Relaxed structures from a DFT study of gaseous SnH3(SH); name: trihydrido(sulfanyl)tin

They can include metastable forms and fragments. An ion may have rearranged or come apart. Learned potentials proposed many of the starting structures.

The neutral form of SnH3(SH) (4 H, 1 S and 1 Sn atoms, singlet), relaxed in ωB97X-D3(BJ):
6
pbc="F F F"
Sn -0.25 -0.262 0.467
H -1.399 -1.19 -0.373
H 1.063 -1.237 0.931
H -0.943 0.517 1.805
S 0.53 1.5 -0.944
H 0.998 0.672 -1.887

The cation of SnH3(SH) (4 H, 1 S and 1 Sn atoms, charge +1, doublet), relaxed in ωB97X-D3(BJ):
6
pbc="F F F"
Sn -0.344 -0.314 0.652
H -1.436 -1.114 -0.345
H 1.094 -1.109 1.013
H -0.935 0.808 1.751
S 0.602 1.336 -1.099
H 1.019 0.393 -1.971

The anion of SnH3(SH) (4 H, 1 S and 1 Sn atoms, charge -1, doublet), relaxed in ωB97X-D3(BJ):
6
pbc="F F F"
Sn -0.59 -0.076 0.015
H -0.432 -0.702 -1.61
H -2.3 -0.628 0.343
H -0.95 1.601 -0.298
S 2.012 0.512 0.529
H 2.259 -0.707 1.021

The neutral form of SnH2(SH) (3 H, 1 S and 1 Sn atoms, doublet), relaxed in ωB97X-D3(BJ):
5
pbc="F F F"
Sn 0.251 -0.153 -0.82
H 0.81 -1.772 -0.899
H 1.541 0.903 -0.403
S -1.303 -0.156 0.998
H -1.299 1.178 1.123

The cation of SnH2(SH) (3 H, 1 S and 1 Sn atoms, charge +1, singlet), relaxed in ωB97X-D3(BJ):
5
pbc="F F F"
Sn 0.565 -0.238 -0.278
H 1.232 -1.711 -0.715
H 1.314 1.247 -0.485
S -1.515 -0.315 0.66
H -1.597 1.018 0.818

The anion of SnH2(SH) (3 H, 1 S and 1 Sn atoms, charge -1, singlet), relaxed in ωB97X-D3(BJ):
5
pbc="F F F"
Sn 0.244 -0.139 -1.219
H 0.514 -1.671 -0.335
H 1.622 0.646 -0.391
S -1.51 0.73 0.403
H -0.871 0.434 1.541
